Relaxed structures: amorphous SiO2/HfO2 with an oxide layer of 50% B and 50% Pb

Each slab has the added oxide between SiO2 below and HfO2 above. Learned potentials melted, quenched and relaxed it. DFT then relaxed only its middle, for up to 12 steps.

A slab (B4Hf24O106Pb4Si24), relaxed in r2SCAN:
162
Lattice="10.5 0 0 0 10.5 0 0 0 29" pbc="T T F"
O 8.038 7.598 5.198
O 9.515 9.741 5.221
O 1.297 8.131 5.283
O 1.598 0.231 5.448
O 1.614 5.299 5.401
O 8.597 4.931 5.583
O 2.584 2.646 5.697
O 6.602 9.758 5.677
Si 8.099 9.102 5.828
Si 0.568 9.525 5.781
Si 1.216 6.733 6.124
O 4.185 0.449 6.159
O 0.085 3.268 6.195
Si 1.607 3.85 6.205
Si 8.619 6.443 6.162
Si 2.69 1.112 6.28
O 10.165 6.702 6.563
Si 9.147 3.828 6.659
O 7.977 2.748 6.825
Si 5.559 10.349 6.817
O 8.351 9.051 7.439
O 0.426 9.484 7.407
O 7.773 6.522 7.535
O 2.138 6.81 7.459
O 6.371 1.012 7.564
O 2.039 4.202 7.724
O 2.243 1.185 7.85
O 9.152 0.88 8.025
Si 7.746 1.691 8.02
O 5.19 9.317 8.048
O 9.245 4.48 8.167
Si 9.56 9.828 8.195
Si 2.451 5.575 8.472
Si 8.066 5.465 8.715
O 4.051 5.562 8.717
O 6.657 4.666 8.794
Si 2.544 1.191 9.412
O 7.488 1.987 9.609
Si 5.281 4.976 9.634
Si 4.899 9.719 9.598
O 4.034 0.602 9.652
O 9.586 9.353 9.723
O 1.646 5.8 9.84
O 8.624 6.216 9.995
O 1.463 0.237 10.146
O 2.367 2.637 10.143
O 6.378 10.05 10.161
O 4.884 3.548 10.29
O 4.168 8.604 10.515
Si 7.044 0.897 10.746
O 5.67 5.926 10.926
Si 9.238 9.549 11.29
Si 1.533 5.937 11.445
O 8.327 0.352 11.549
Si 8.956 6.595 11.518
O 5.978 1.556 11.739
Si 1.359 0.153 11.77
Si 2.26 2.906 11.753
Si 5.154 2.922 11.763
O 0.009 6.322 11.841
O 8.579 8.156 11.788
O 1.81 4.435 12.05
O 2.566 7.077 11.976
Si 3.507 8.448 12.024
O 0.06 9.811 12.153
O 1.337 1.69 12.344
O 2.609 9.801 12.295
Si 6.304 5.533 12.402
O 7.935 5.72 12.405
O 3.714 2.681 12.45
O 6.056 3.939 12.627
O 4.497 8.508 13.267
O 5.749 6.249 13.695
Pb 6.899 8.261 14.316
O 6.224 0.15 14.449
O 9.963 7.827 14.89
O 9.401 10.182 14.901
Pb 4.079 10.267 14.931
Pb 4.008 6.557 15.338
B 6.588 1.055 15.381
Pb 7.28 4.299 15.443
O 8.208 6.373 15.462
B 9.532 6.612 15.512
B 9.703 9.004 15.55
B 9.158 0.853 15.63
O 7.909 1.431 15.613
O 5.153 8.495 16.023
O 5.607 1.689 16.111
O 10.409 5.745 16.112
O 5.491 5.227 16.278
O 10.109 1.473 16.366
O 9.617 8.98 16.898
O 4.075 0.004 17.838
O 1.599 3.473 17.889
O 6.838 3.456 17.969
Hf 0.457 5.264 17.976
O 4.19 6.857 17.959
O 1.577 7.066 17.982
O 6.648 10.384 18.011
O 4.303 3.472 18.071
O 6.702 7.07 18.093
Hf 5.309 8.696 18.091
Hf 5.336 1.695 18.151
Hf 0.285 1.894 18.195
O 1.167 10.446 18.222
Hf 5.47 5.21 18.284
O 9.645 3.8 18.539
Hf 0.23 8.543 18.466
O 9.656 6.604 18.781
O 9.109 1.459 19.252
Hf 8.001 3.31 19.529
Hf 2.782 10.473 19.509
Hf 2.885 3.477 19.553
Hf 2.896 6.931 19.567
Hf 7.937 7.128 19.598
O 3.939 8.737 19.645
O 9.13 8.924 19.629
Hf 7.82 10.447 19.598
O 3.929 1.663 19.742
O 1.483 5.224 19.932
O 4.071 5.218 19.869
O 7.008 5.201 19.947
O 6.638 1.725 19.986
O 1.413 1.825 20.001
O 1.476 8.664 20.097
O 6.607 8.739 20.057
O 2.605 3.477 21.691
O 7.857 3.477 21.695
O 2.608 6.977 21.688
O 7.859 6.976 21.693
O 2.607 10.477 21.689
O 7.858 10.477 21.693
O 0.077 3.478 21.886
O 5.327 3.475 21.885
O 0.079 6.978 21.885
O 5.332 6.976 21.884
O 0.079 10.477 21.881
O 5.329 10.477 21.886
Hf 1.193 1.728 22.172
Hf 6.445 1.727 22.178
Hf 1.193 5.229 22.172
Hf 6.444 5.225 22.176
Hf 1.195 8.727 22.17
Hf 6.446 8.726 22.175
Hf 3.856 3.474 23.276
Hf 9.107 3.476 23.279
Hf 3.858 6.976 23.272
Hf 9.108 6.977 23.278
Hf 3.857 10.475 23.275
Hf 9.11 10.476 23.276
O 2.562 1.729 23.647
O 2.561 5.231 23.646
O 2.563 8.73 23.645
O 5.004 1.726 23.702
O 7.814 1.729 23.652
O 10.255 1.725 23.699
O 5.002 5.225 23.698
O 7.812 5.228 23.651
O 10.255 5.227 23.7
O 5.004 8.725 23.698
O 7.813 8.729 23.65
O 10.256 8.727 23.698

A slab (B4Hf24O106Pb4Si24), relaxed in r2SCAN:
162
Lattice="10.5 0 0 0 10.5 0 0 0 29" pbc="T T F"
O 3.55 8.438 5.118
O 6.117 7.909 5.179
O 0.806 8.001 5.312
O 8.722 7.001 5.35
O 2.307 5.9 5.559
Si 2.321 7.546 5.74
O 5.354 0.035 5.777
O 6.654 5.325 5.82
Si 4.986 8.916 5.804
Si 7.18 6.887 5.91
O 6.625 2.439 6.181
Si 10.06 7.42 6.216
O 7.717 10.283 6.646
Si 6.469 0.862 6.702
O 0.992 3.598 6.753
Si 6.401 3.985 6.763
Si 1.484 5.181 6.807
O 0.138 6.085 6.977
O 4.889 4.062 7.332
O 9.618 8.591 7.268
O 7.299 7.582 7.396
O 2.421 7.739 7.355
O 4.834 8.659 7.411
Si 8.091 9.01 7.633
O 7.447 4.266 7.962
O 2.571 5.163 8.033
Si 1.266 2.675 8.088
O 0.709 1.144 8.2
Si 3.432 8.661 8.205
O 2.777 10.134 8.198
O 6.251 1.048 8.327
O 2.889 2.609 8.279
Si 3.678 4.028 8.399
Si 1.322 10.334 8.743
O 7.874 9.516 9.11
O 0.663 3.299 9.464
Si 7.181 4.598 9.529
Si 6.932 0.239 9.637
O 3.662 8.111 9.639
O 0.665 9.373 9.723
O 3.969 4.425 9.928
O 6.114 5.776 9.917
O 8.606 5.103 10.007
O 6.56 3.246 10.185
O 5.744 10.079 10.482
O 7.954 1.018 10.598
O 9.846 7.36 10.607
Si 4.877 5.37 10.908
Si 0.472 3.487 11.105
Si 0.45 8.401 11.096
Si 9.322 5.935 11.193
Si 3.415 8.018 11.242
O 0.123 5.029 11.431
O 1.85 7.705 11.396
O 4.888 1.682 11.636
O 9.757 2.53 11.59
O 4.251 6.681 11.603
Si 5.949 2.912 11.688
Si 5.037 0.036 11.901
O 1.802 3.159 11.945
O 3.747 9.473 11.866
Si 8.481 1.648 12.018
O 5.318 4.359 12.112
O 0.038 9.464 12.182
O 8.294 6.151 12.399
O 7.258 2.573 12.583
O 8.144 8.526 12.726
B 7.663 7.243 13.025
O 8.828 0.556 13.145
Si 9.305 9.508 13.264
O 5.806 10.359 13.259
Si 1.931 3.408 13.602
O 6.647 7.037 13.831
O 1.092 4.765 13.961
O 0.412 7.024 13.969
O 3.448 3.464 14.093
B 1.481 6.095 14.073
O 1.151 2.111 14.219
O 2.73 6.498 14.234
O 9.813 8.999 14.697
Pb 4.617 5.29 14.797
Pb 5.356 8.765 14.91
B 0.044 7.843 15
Pb 4.585 1.661 15.646
B 0.929 1.846 15.552
O 1.13 0.61 16.027
O 5.728 3.477 16.028
Pb 9.001 4.109 16.012
O 6.252 10.491 16.121
O 0.515 2.915 16.332
O 0.311 7.485 16.253
O 8.068 2.678 17.629
O 10.139 5.058 17.721
O 7.47 5.405 17.844
O 4.922 5.465 17.789
O 5.007 8.625 17.833
O 2.314 8.721 17.842
O 2.578 1.893 17.918
O 7.532 8.569 17.927
Hf 1.299 0.078 17.959
Hf 6.165 3.68 17.973
O 2.128 5.309 17.976
O 5.429 1.702 18.053
Hf 0.977 7.073 18.082
Hf 6.238 10.262 18.071
Hf 0.998 3.473 18.317
Hf 6.152 6.991 18.373
O 10.365 9.266 18.459
O 0.027 1.502 18.64
Hf 8.78 2.032 19.402
Hf 3.571 5.307 19.419
Hf 8.839 5.256 19.388
O 9.98 6.962 19.449
Hf 8.812 8.679 19.44
Hf 3.596 8.751 19.436
Hf 3.827 1.769 19.472
O 4.756 3.618 19.518
O 7.789 0.129 19.625
O 4.836 10.414 19.635
O 2.302 0.042 19.846
O 10.037 3.643 19.772
O 4.765 7.024 19.821
O 2.281 3.556 19.927
O 7.439 3.618 19.904
O 7.489 6.993 19.943
O 2.216 7.09 19.874
O 3.403 1.823 21.561
O 8.652 1.82 21.559
O 3.404 5.312 21.559
O 8.653 5.317 21.559
O 3.407 8.813 21.555
O 8.659 8.815 21.559
O 6.13 8.814 21.748
O 0.873 1.816 21.75
O 6.124 1.817 21.753
O 0.875 5.315 21.75
O 6.125 5.315 21.756
O 0.879 8.816 21.758
Hf 1.99 0.067 22.04
Hf 7.242 0.067 22.035
Hf 1.994 3.566 22.042
Hf 7.243 3.566 22.042
Hf 1.994 7.064 22.037
Hf 7.245 7.065 22.041
Hf 4.656 1.816 23.146
Hf 9.905 1.816 23.144
Hf 4.656 5.314 23.147
Hf 9.907 5.315 23.145
Hf 4.659 8.813 23.139
Hf 9.906 8.815 23.146
O 3.359 0.068 23.511
O 8.607 0.069 23.512
O 3.36 3.573 23.52
O 8.611 3.573 23.517
O 3.363 7.066 23.51
O 8.613 7.067 23.516
O 0.55 0.067 23.569
O 5.8 0.063 23.561
O 0.554 3.563 23.567
O 5.804 3.562 23.571
O 0.555 7.063 23.567
O 5.805 7.067 23.568

A slab (B4Hf24O106Pb4Si24), relaxed in r2SCAN:
162
Lattice="10.5 0 0 0 10.5 0 0 0 29" pbc="T T F"
O 10.174 3.996 5.219
O 0.719 6.55 5.287
O 10.313 9.225 5.38
O 7.575 3.194 5.521
O 9.475 1.37 5.61
O 2.319 4.42 5.597
O 6.128 1.006 5.697
Si 9.132 2.937 5.927
O 4.923 3.544 5.872
Si 0.816 5 5.851
Si 0.765 8.012 5.99
O 4.152 6.164 6.14
O 2.261 8.677 6.051
Si 6.217 2.586 6.198
Si 10.264 0.127 6.264
O 5.412 8.695 6.274
Si 3.755 4.588 6.37
O 3.888 0.28 6.45
O 1.303 0.606 6.48
Si 5.433 10.312 6.591
Si 2.505 10.096 6.853
Si 4.936 7.294 7.016
O 0.504 5.069 7.449
O 9.269 3.171 7.532
O 6.242 6.45 7.463
O 0.287 7.834 7.535
O 9.679 10.195 7.727
O 6.409 2.52 7.823
O 3.454 4.271 7.934
O 8.171 8.088 7.884
O 6.099 10.469 8.074
Si 9.75 4.507 8.317
O 4.032 7.667 8.32
Si 9.619 8.668 8.285
O 8.523 5.543 8.443
O 2.544 9.824 8.445
Si 7.463 6.754 8.456
Si 6.594 1.3 8.884
Si 3.382 8.768 9.328
Si 3.075 4.4 9.527
O 7.978 0.945 9.668
O 2.188 3.036 9.734
O 10.216 4.004 9.816
O 9.808 8.146 9.758
O 6.813 7.082 9.875
O 5.437 1.726 9.977
O 2.064 5.575 10.09
O 4.511 9.463 10.244
O 0.023 1.425 10.285
O 2.274 8.111 10.263
O 4.446 4.564 10.429
Si 0.746 2.88 10.459
Si 9.1 0.853 10.872
Si 1.882 6.831 11.139
Si 9.601 8.169 11.327
B 5.415 4.513 11.417
Si 5.035 1.873 11.544
Si 6.771 7.073 11.476
O 9.337 9.8 11.496
O 0.427 7.357 11.834
Si 4.872 9.515 11.838
O 6.154 5.607 11.854
O 8.338 7.327 11.93
O 3.481 2.038 12.024
O 5.748 3.301 12.002
O 1.034 3.071 12.079
O 5.946 8.306 12.086
O 5.572 0.468 12.189
O 8.632 1.679 12.151
O 2.777 6.608 12.433
O 3.548 9.349 12.686
Si 2.296 2.525 13.055
Pb 8.903 3.539 13.274
O 1.685 1.271 13.897
Hf 2.697 8.006 13.883
O 2.794 3.664 14.069
Pb 9.037 10.324 14.149
O 1.551 9.499 14.639
B 1.346 0.319 14.843
O 4.358 7.801 14.822
O 8.666 2.121 14.944
O 1.671 6.617 15.15
O 7.267 9.729 15.317
O 0.364 3.971 15.4
O 9.466 8.13 15.476
Hf 2.259 4.582 15.788
O 0.606 0.714 15.969
Si 4.69 7.165 16.252
Hf 9.957 2.58 16.415
O 3.997 5.676 16.376
O 6.293 6.973 16.423
Pb 6.624 0.96 16.643
Hf 0.423 7.283 16.551
Hf 7.761 8.288 16.593
O 2.748 3.14 17.138
O 8.848 0.908 17.424
O 4.098 8.126 17.434
O 9.068 6.453 17.515
O 8.668 3.606 17.631
O 1.159 5.588 17.575
O 1.382 8.712 17.551
O 6.758 9.547 17.903
Hf 0.219 10.355 18.046
O 9.354 8.685 18.14
O 0.41 2.023 18.263
Pb 4.269 5.413 18.741
B 9.04 7.432 18.704
O 2.094 0.193 18.938
Hf 2.508 2.263 18.886
Hf 8.289 5.11 18.96
Hf 3.139 8.863 19.036
O 6.805 1.966 19.057
O 6.456 4.312 19.136
O 7.632 7.251 19.144
Hf 8.861 1.98 19.238
B 5.938 3 19.202
O 4.578 2.932 19.405
Hf 1.15 5.614 19.571
O 2.271 7.158 19.623
O 9.864 6.78 19.728
Hf 6.333 8.817 19.669
O 4.699 10.13 19.722
O 9.719 0.258 19.832
O 1.897 3.826 19.791
O 4.908 7.443 19.829
O 9.571 3.844 19.889
O 3.076 1.92 21.459
O 8.327 1.922 21.463
O 3.067 5.406 21.462
O 8.317 5.406 21.463
O 3.075 8.91 21.46
O 8.326 8.909 21.462
O 0.351 8.906 21.65
O 0.35 1.911 21.653
O 5.601 1.915 21.656
O 0.344 5.408 21.658
O 5.593 5.414 21.663
O 5.597 8.911 21.657
Hf 4.486 0.164 21.945
Hf 9.737 0.158 21.944
Hf 4.48 3.662 21.948
Hf 9.727 3.658 21.949
Hf 4.48 7.161 21.949
Hf 9.732 7.157 21.946
Hf 1.818 1.911 23.041
Hf 7.069 1.914 23.046
Hf 1.813 5.406 23.045
Hf 7.064 5.411 23.049
Hf 1.817 8.907 23.041
Hf 7.067 8.911 23.043
O 3.108 0.163 23.41
O 8.36 0.163 23.41
O 3.104 3.66 23.419
O 8.354 3.662 23.424
O 3.105 7.159 23.416
O 8.357 7.159 23.414
O 0.669 0.157 23.468
O 5.92 0.162 23.471
O 0.663 3.658 23.475
O 5.913 3.662 23.477
O 0.665 7.159 23.474
O 5.915 7.166 23.479

A slab (B4Hf24O106Pb4Si24), relaxed in r2SCAN:
162
Lattice="10.5 0 0 0 10.5 0 0 0 29" pbc="T T F"
O 3.506 0.895 5.074
O 6.03 0.002 5.201
O 0.724 1.404 5.224
O 8.492 1.073 5.302
O 3.828 8.836 5.513
Si 4.524 10.298 5.737
Si 2.151 1.126 5.957
Si 7.138 0.727 6.146
Si 9.848 1.529 6.081
O 7.426 4.479 6.13
O 1.508 7.546 6.074
O 4.62 3.964 6.186
O 1.972 4.996 6.283
O 9.909 5.659 6.364
O 9.697 3.078 6.488
Si 2.565 8.672 6.557
O 6.497 2.115 6.717
Si 0.924 6.165 6.748
O 1.912 10.171 6.678
Si 6.124 3.7 6.789
Si 8.919 4.444 6.836
O 2.488 2.455 6.852
Si 3.104 3.962 6.853
O 7.571 10.186 7.33
O 4.598 0.019 7.375
O 9.974 0.565 7.394
O 3.237 8.404 8.031
Si 8.942 10.105 8.212
O 6.092 4.233 8.332
O 3.309 4.565 8.318
O 0.801 6.593 8.317
O 9.435 8.549 8.447
O 8.658 4.427 8.454
Si 4.135 9.627 8.66
Si 10.484 7.589 9.3
Si 7.332 4.238 9.387
O 5.44 9.085 9.467
O 8.709 0.337 9.632
O 3.244 10.483 9.718
Si 3.575 4.718 9.858
O 0.902 8.657 10.107
O 7.169 2.854 10.23
O 4.545 5.929 10.324
O 4.193 3.345 10.443
O 7.368 5.403 10.506
O 9.912 6.633 10.491
O 2.163 4.974 10.622
Si 5.829 9.161 11.05
Si 8.522 0.018 11.204
Si 3.325 0.091 11.343
O 7.416 9.326 11.273
Si 0.723 9.139 11.655
O 4.881 10.301 11.715
Si 7.042 2.559 11.831
O 5.37 7.871 11.843
O 9.992 10.191 11.786
O 3.041 1.546 11.93
Si 4.754 6.421 11.873
Si 4.002 2.829 11.967
O 7.882 1.213 12.083
Si 7.425 5.305 12.143
Si 10.121 6.511 12.114
O 2.186 9.683 12.059
Si 2.251 5.159 12.236
O 5.522 2.483 12.433
O 7.778 3.783 12.595
O 5.888 5.528 12.622
O 3.273 6.402 12.567
O 0.281 7.906 12.605
O 0.706 5.396 12.658
O 8.642 6.214 12.694
O 3.103 3.89 12.823
O 6.67 7.459 14.673
B 5.907 7.978 15.496
O 4.436 5.299 15.79
O 10.283 10.403 15.907
Pb 6.86 4.903 15.989
Pb 7.535 1.073 16.081
Pb 2.213 6.075 16.057
Pb 3.102 0.044 16.224
B 4.09 4.037 16.188
O 2.729 3.715 16.305
B 0.055 9.058 16.321
O 8.437 2.981 16.403
O 5.122 8.52 16.352
O 5.155 3.168 16.471
O 9.485 8.249 16.528
O 1.408 8.758 16.496
B 0.155 0.863 16.837
O 1.363 1.452 16.833
O 9.774 1.118 17.862
O 0.801 6.409 18.002
O 6.959 6.973 18.088
O 3.69 1.661 18.173
O 6.95 1.668 18.209
O 3.537 6.987 18.194
O 7.023 9.519 18.234
Hf 2.02 2.989 18.264
O 0.103 3.802 18.298
O 7.029 4.268 18.292
O 3.467 9.53 18.256
Hf 8.654 8.256 18.389
Hf 8.743 2.942 18.476
O 3.673 4.221 18.497
Hf 5.284 8.181 18.512
O 0.037 9.184 18.65
Hf 5.311 2.931 18.656
Hf 1.813 8.128 18.688
O 1.628 1.449 19.637
O 8.972 6.695 19.637
Hf 0.192 5.43 19.697
Hf 7.022 0.337 19.834
Hf 10.438 0.291 19.849
Hf 3.501 0.375 19.817
Hf 7.111 5.643 19.783
Hf 3.573 5.659 19.872
O 8.771 1.528 20.047
O 5.338 6.769 20.006
O 5.28 1.494 20.126
O 1.849 4.182 20.19
O 8.807 4.248 20.191
O 1.832 6.774 20.224
O 5.261 9.453 20.181
O 8.663 9.451 20.239
O 5.41 4.237 20.288
O 1.891 9.498 20.31
O 0.067 0.113 21.922
O 3.562 0.111 21.926
O 7.066 0.111 21.927
O 0.068 5.361 21.918
O 3.553 5.362 21.918
O 7.058 5.361 21.914
O 0.068 2.835 22.12
O 3.565 2.834 22.119
O 7.069 2.836 22.116
O 0.061 8.087 22.113
O 3.561 8.086 22.119
O 7.062 8.085 22.11
Hf 8.819 3.95 22.403
Hf 1.816 3.952 22.406
Hf 5.315 3.951 22.4
Hf 1.811 9.203 22.407
Hf 5.313 9.203 22.41
Hf 8.813 9.203 22.406
Hf 0.067 1.364 23.51
Hf 3.567 1.366 23.509
Hf 7.068 1.368 23.509
Hf 0.061 6.617 23.503
Hf 3.559 6.613 23.503
Hf 7.06 6.615 23.499
O 1.814 0.072 23.881
O 5.316 0.073 23.883
O 8.82 0.072 23.879
O 1.818 2.515 23.937
O 5.319 2.515 23.929
O 8.816 2.516 23.936
O 1.812 5.323 23.88
O 5.308 5.322 23.869
O 8.812 5.325 23.87
O 1.808 7.765 23.933
O 5.313 7.763 23.931
O 8.809 7.765 23.93

A slab (B4Hf24O106Pb4Si24), relaxed in r2SCAN:
162
Lattice="10.5 0 0 0 10.5 0 0 0 29" pbc="T T F"
O 3.889 1.062 5.249
O 4.682 3.587 5.165
O 5.248 6.187 5.242
O 7.399 4.626 5.277
O 4.439 8.883 5.339
O 2.062 2.992 5.601
O 0.279 1.008 5.681
Si 5.783 4.693 5.66
Si 3.622 2.554 5.888
O 9.86 3.636 5.853
O 8.658 9.953 5.938
O 9.553 6.292 6.011
Si 5.192 7.603 6.037
Si 4.602 10.347 6.046
O 6.201 0.14 6.214
Si 0.587 2.57 6.173
Si 8.778 4.847 6.177
O 6.732 8.081 6.314
O 0.325 8.695 6.448
Si 10.162 10.208 6.479
Si 7.301 9.563 6.716
Si 10.303 7.266 7.102
O 5.727 4.439 7.253
O 4.367 7.405 7.407
O 3.867 2.398 7.507
O 4.069 10.345 7.591
O 8.222 4.952 7.724
O 1.017 6.368 7.718
O 0.714 2.523 7.789
O 10.142 0.188 8.033
O 9.318 7.638 8.346
O 7.586 9.566 8.319
Si 6.739 4.906 8.41
Si 4.22 1.172 8.533
Si 10.347 1.604 8.8
Si 4.479 6.776 8.88
O 3.232 5.72 9.05
O 5.977 6.186 9.045
O 8.91 2.305 9.099
Si 1.662 6.174 9.183
O 5.669 1.212 9.271
Si 8.532 8.664 9.332
O 6.811 3.858 9.614
O 3.136 1.154 9.716
O 1.681 7.699 9.806
O 0.856 5.075 10.075
O 4.281 7.842 10.083
O 0.59 1.489 10.198
Si 8.063 3.071 10.251
O 9.531 9.509 10.335
O 7.655 7.813 10.397
Si 6.105 0.955 10.838
Si 2.871 8.155 10.831
O 8.971 4.223 10.972
O 6.45 9.927 11.119
O 7.348 1.95 11.197
Si 3.299 0.738 11.279
O 2.971 9.656 11.345
Si 10.498 4.62 11.4
O 4.77 1.226 11.742
Si 0.684 1.683 11.797
Si 7.047 8.541 11.752
Si 9.736 9.542 11.969
O 0.467 3.251 12.141
O 2.581 7.16 12.093
O 2.215 1.428 12.233
O 10.184 0.557 12.41
Pb 4.975 5.706 12.368
O 0.181 5.862 12.431
O 0.382 8.504 12.472
O 6.088 7.619 12.594
O 8.342 9.07 12.638
Si 1.125 7.128 12.881
O 6.138 4.781 13.914
O 3.277 5.431 14.303
O 1.517 7.072 14.436
B 5.824 4.064 15.013
B 3.331 4.221 15.055
B 2.546 6.389 15.078
O 4.537 3.619 15.297
Pb 8.075 5.955 15.286
O 2.14 3.74 15.492
O 9.192 3.121 15.815
O 6.925 3.863 15.858
B 7.862 2.756 16.036
O 7.308 1.574 16.336
O 2.849 6.521 16.35
Hf 0.412 3.995 16.513
Pb 7.264 9.192 16.5
O 10.076 5.806 16.558
O 6.545 6.876 16.594
Pb 3.062 1.263 17.829
O 0.836 2.585 17.883
O 5.657 10.082 17.953
O 8.476 7.859 18.121
O 5.033 2.369 18.207
O 1.291 5.009 18.186
O 4.875 5.108 18.281
O 0.974 10.402 18.255
O 8.443 10.48 18.301
O 8.459 2.574 18.372
Hf 3.101 6.252 18.352
Hf 6.737 1.385 18.456
O 8.265 5.335 18.473
Hf 6.5 6.454 18.584
Hf 10.064 6.525 18.599
Hf 10.018 1.26 18.749
O 1.561 7.547 18.726
O 4.467 7.631 18.769
O 2.98 2.655 19.731
Hf 4.846 3.721 19.77
Hf 8.374 9.096 19.824
Hf 1.243 9.207 19.797
Hf 5.05 9.272 19.753
Hf 1.337 3.788 19.863
Hf 8.317 3.898 19.892
O 6.668 7.965 19.969
O 6.628 2.708 20.082
O 10.04 7.977 20.085
O 3.158 10.066 20.097
O 10.159 2.671 20.225
O 3.026 5.236 20.221
O 10.138 5.252 20.242
O 6.65 0.054 20.271
O 6.525 5.199 20.308
O 10.064 10.485 20.359
O 1.359 9.315 21.949
O 8.355 9.316 21.95
O 1.35 4.064 21.953
O 4.848 4.064 21.952
O 8.344 4.066 21.955
O 4.86 9.314 21.953
O 1.352 1.344 22.143
O 4.853 1.342 22.15
O 8.352 1.346 22.146
O 1.353 6.593 22.147
O 4.855 6.593 22.149
O 8.354 6.594 22.148
Hf 3.102 0.23 22.433
Hf 6.603 0.229 22.436
Hf 10.102 0.231 22.428
Hf 3.103 5.48 22.433
Hf 6.602 5.479 22.437
Hf 10.102 5.48 22.435
Hf 1.35 2.815 23.536
Hf 4.849 2.817 23.538
Hf 8.349 2.816 23.54
Hf 1.356 8.068 23.535
Hf 4.857 8.067 23.539
Hf 8.356 8.067 23.536
O 3.098 4.114 23.91
O 6.593 4.112 23.913
O 10.095 4.111 23.909
O 3.107 9.365 23.91
O 6.608 9.363 23.912
O 10.105 9.363 23.902
O 3.097 1.672 23.958
O 6.601 1.669 23.964
O 10.102 1.668 23.96
O 3.105 6.923 23.958
O 6.607 6.919 23.964
O 10.106 6.921 23.963

A slab (B4Hf24O106Pb4Si24), relaxed in r2SCAN:
162
Lattice="10.5 0 0 0 10.5 0 0 0 29" pbc="T T F"
O 6.951 3.549 5.184
O 6.337 0.711 5.253
O 8.089 6.135 5.509
O 4.456 2.57 5.554
O 9.718 8.455 5.566
Si 6.037 2.273 5.695
O 7.079 8.586 5.736
O 1.895 8.942 5.718
O 0.237 0.528 5.861
Si 8.378 7.651 6.101
O 2.039 2.406 6.191
Si 7.242 4.876 6.156
O 3.613 6.975 6.245
Si 0.393 9.435 6.16
O 4.548 9.423 6.225
Si 6.135 9.835 6.175
O 5.799 5.492 6.55
Si 3.227 8.515 6.573
O 9.952 2.892 6.682
Si 0.662 1.818 6.767
Si 3.451 2.865 6.81
O 3.433 4.455 7.092
Si 4.321 5.8 7.116
O 6.229 2.314 7.293
O 8.01 4.345 7.501
O 8.595 7.397 7.689
O 6.647 10.227 7.672
O 0.296 9.447 7.773
Si 8.977 3.139 7.964
O 2.76 8.645 8.147
O 3.767 2.085 8.227
Si 6.831 1.205 8.293
O 0.946 1.65 8.378
O 8.358 1.677 8.396
O 4.397 6.359 8.612
Si 1.286 8.733 8.834
O 0.512 7.299 9.011
Si 9.36 7.404 9.098
O 9.82 3.489 9.297
O 5.891 1.116 9.553
Si 4.412 1.753 9.652
Si 0.476 2.432 9.736
O 8.819 6.122 9.896
O 8.966 8.719 10.015
O 1.382 9.537 10.208
Si 4.132 6.301 10.256
O 3.505 0.681 10.444
O 1.57 3.298 10.512
O 2.735 5.542 10.563
O 10.47 1.254 10.745
O 4.732 2.954 10.698
O 3.974 7.821 10.806
O 5.427 5.743 11.12
Si 0.738 10.478 11.342
Si 1.665 4.667 11.444
Si 9.11 5.878 11.467
O 0.118 5.305 11.613
Si 8.871 8.853 11.642
Si 3.484 0.381 12.039
O 6.659 1.452 11.974
O 7.865 5.021 12.05
B 3.543 8.262 12.033
Si 5.416 2.446 12.105
O 7.693 9.842 12.101
O 8.939 7.341 12.232
O 10.244 9.551 12.213
O 1.895 0.373 12.41
Si 6.271 5.243 12.427
O 4.144 9.482 12.448
B 7.63 0.674 12.558
O 4.257 1.552 12.85
O 2.628 7.696 12.818
O 5.768 3.769 12.896
O 2.173 4.35 12.899
O 8.437 1.187 13.487
O 6.114 6.024 13.834
Pb 1.121 8.47 14.236
Pb 2.216 2.765 14.399
O 10.467 2.96 14.916
Pb 9.989 5.13 15.192
Hf 8.889 1.877 15.303
O 2.504 9.834 15.262
O 8.004 3.822 15.4
Pb 4.678 9.207 15.35
O 10.019 0.095 15.538
Hf 6.454 5.046 15.582
O 5.331 3.322 15.675
O 6.894 0.95 15.855
O 2.258 4.372 15.905
O 4.243 0.959 16.246
O 7.714 6.516 16.18
Si 5.595 1.876 16.263
B 10.005 9.869 16.644
Hf 2.499 0.111 17.181
O 8.881 9.428 17.318
O 0.062 5.136 17.43
O 5.537 5.746 17.437
O 3.647 8.915 17.433
O 0.66 9.515 17.387
O 8.954 1.761 17.524
O 1.335 1.912 17.693
Hf 1.778 3.983 17.669
O 6.354 9.005 17.847
O 6.052 1.971 17.855
Hf 7.401 0.323 18.046
Hf 7.234 6.976 18.018
O 2.529 5.74 18.577
O 3.544 3.529 18.666
O 7.998 5.175 18.687
O 3.565 0.406 18.958
Hf 10.262 1.802 19.091
O 8.92 7.466 19.137
Hf 4.609 5.411 19.195
Hf 9.765 5.547 19.201
B 2.262 6.904 19.235
Hf 4.722 9.062 19.151
Hf 10.034 9.134 19.201
Hf 4.712 2.073 19.339
O 8.792 0.214 19.523
O 0.408 3.715 19.619
O 0.955 7.268 19.59
O 0.826 0.206 19.743
O 6.031 0.264 19.722
O 5.895 7.165 19.673
O 3.381 7.507 19.676
O 5.762 3.836 19.814
O 4.77 2.021 21.371
O 10.021 2.02 21.365
O 4.771 5.52 21.372
O 10.021 5.521 21.366
O 4.772 9.02 21.371
O 10.022 9.02 21.367
O 2.049 2.015 21.567
O 7.297 2.016 21.567
O 2.049 5.516 21.565
O 7.297 5.516 21.566
O 2.05 9.016 21.563
O 7.299 9.015 21.567
Hf 0.936 3.766 21.85
Hf 0.936 7.266 21.849
Hf 0.937 0.265 21.85
Hf 6.186 0.265 21.856
Hf 6.185 3.766 21.855
Hf 6.185 7.266 21.855
Hf 3.522 2.014 22.956
Hf 8.774 2.015 22.951
Hf 3.521 5.515 22.955
Hf 8.773 5.515 22.952
Hf 3.521 9.014 22.954
Hf 8.774 9.014 22.953
O 4.817 0.267 23.328
O 10.068 0.269 23.323
O 4.817 3.767 23.329
O 10.068 3.767 23.322
O 4.817 7.268 23.329
O 10.069 7.268 23.324
O 2.377 0.265 23.378
O 7.629 0.265 23.379
O 2.376 3.766 23.377
O 7.628 3.766 23.377
O 2.376 7.265 23.377
O 7.628 7.265 23.38
